Relaxed crystal structures

Fe4O5 (C2), relaxed in r2SCAN+U:
{"group": "C2", "cell": {"a": 8.816, "b": 5.068, "c": 5.647, "beta": 123.93}, "sites": [["Fe", "4c", 0.1021, -0.0265, 0.3273], ["Fe", "4c", 0.3884, 0, 0.1968], ["O", "4c", 0.1431, 0.8652, -0.0021], ["O", "2b", 0, 0.1697, 0.5], ["O", "4c", 0.1545, 0.6275, 0.4826]]}

Fe3O4 (Cc), relaxed in r2SCAN+U:
{"group": "Cc", "cell": {"a": 5.992, "b": 10.284, "c": 9.827, "beta": 90.14}, "sites": [["Fe", "4a", 0, 0.1677, 0.25], ["Fe", "4a", 0.2539, 0.9134, 0.2489], ["Fe", "4a", 0.7396, 0.9123, 0.2577], ["Fe", "4a", -0.0033, 0.3338, 0.5278], ["Fe", "4a", 0.009, 0.6681, 0.4387], ["Fe", "4a", 0.0021, -0.001, 0.5383], ["O", "4a", 0.9987, 0.9976, 0.3504], ["O", "4a", 0.0043, 0.3325, 0.1375], ["O", "4a", 0.0127, 0.4915, 0.3809], ["O", "4a", 0.2452, 0.2591, 0.3847], ["O", "4a", 0.7698, 0.2552, 0.3878], ["O", "4a", 0.9891, 0.8346, 0.1267], ["O", "4a", 0.7471, 0.0745, 0.1274], ["O", "4a", 0.2531, 0.0815, 0.1213]]}

Fe11O16 (Cc), relaxed in r2SCAN+U:
{"group": "Cc", "cell": {"a": 5.891, "b": 10.318, "c": 19.38, "beta": 88.92}, "sites": [["Fe", "4a", 0, 0.8459, 0.35], ["Fe", "4a", 0.2629, 0.5847, 0.3525], ["Fe", "4a", 0.7541, 0.5888, 0.3485], ["Fe", "4a", -0.0037, 0.3358, 0.4467], ["Fe", "4a", 0.0021, -0.0009, 0.4935], ["Fe", "4a", 0.9611, 0.6804, 0.4981], ["Fe", "4a", 0.013, 0.3437, 0.2528], ["Fe", "4a", 0.035, 0.6795, 0.2215], ["Fe", "4a", 0.0107, 0.003, 0.1907], ["Fe", "4a", 0.0135, 0.5078, 0.1014], ["Fe", "4a", 0.7658, 0.7537, 0.102], ["O", "4a", 0.9951, 0.6765, 0.4018], ["O", "4a", 0.0098, 0.1588, 0.4143], ["O", "4a", 0.2395, 0.9275, 0.4094], ["O", "4a", 0.7723, 0.9191, 0.4175], ["O", "4a", 0.0214, 1.0043, 0.2898], ["O", "4a", 0.01, 0.5165, 0.289], ["O", "4a", 0.7697, 0.7532, 0.2897], ["O", "4a", 0.2483, 0.7578, 0.287], ["O", "4a", 0.0256, 0.3451, 0.1578], ["O", "4a", 0.9912, 0.8311, 0.1648], ["O", "4a", 0.2438, 0.5814, 0.1647], ["O", "4a", 0.7786, 0.5949, 0.1631], ["O", "4a", 0.9924, 0.6637, 0.0415], ["O", "4a", 0.0239, 0.1634, 0.0386], ["O", "4a", 0.7558, 0.4302, 0.0388], ["O", "4a", 0.2317, 0.4096, 0.0367]]}

Fe11O16 (P2/m), relaxed in r2SCAN+U:
{"group": "P2/m", "cell": {"a": 5.906, "b": 5.975, "c": 8.333, "beta": 91.38}, "sites": [["Fe", "1d", 0.5, 0, 0], ["Fe", "1h", 0.5, 0.5, 0.5], ["Fe", "1f", 0, 0.5, 0.5], ["Fe", "4o", 0.2318, 0.2439, 0.2386], ["Fe", "2m", 0.2534, 0, 0.6179], ["Fe", "2n", 0.7349, 0.5, 0.1205], ["O", "2m", 0.0139, 0, 0.2682], ["O", "2m", 0.4825, 0, 0.243], ["O", "2n", 0.5203, 0.5, 0.741], ["O", "2n", 0.9921, 0.5, 0.75], ["O", "4o", 0.2691, 0.2478, 0.009], ["O", "4o", 0.261, 0.2597, 0.4886]]}
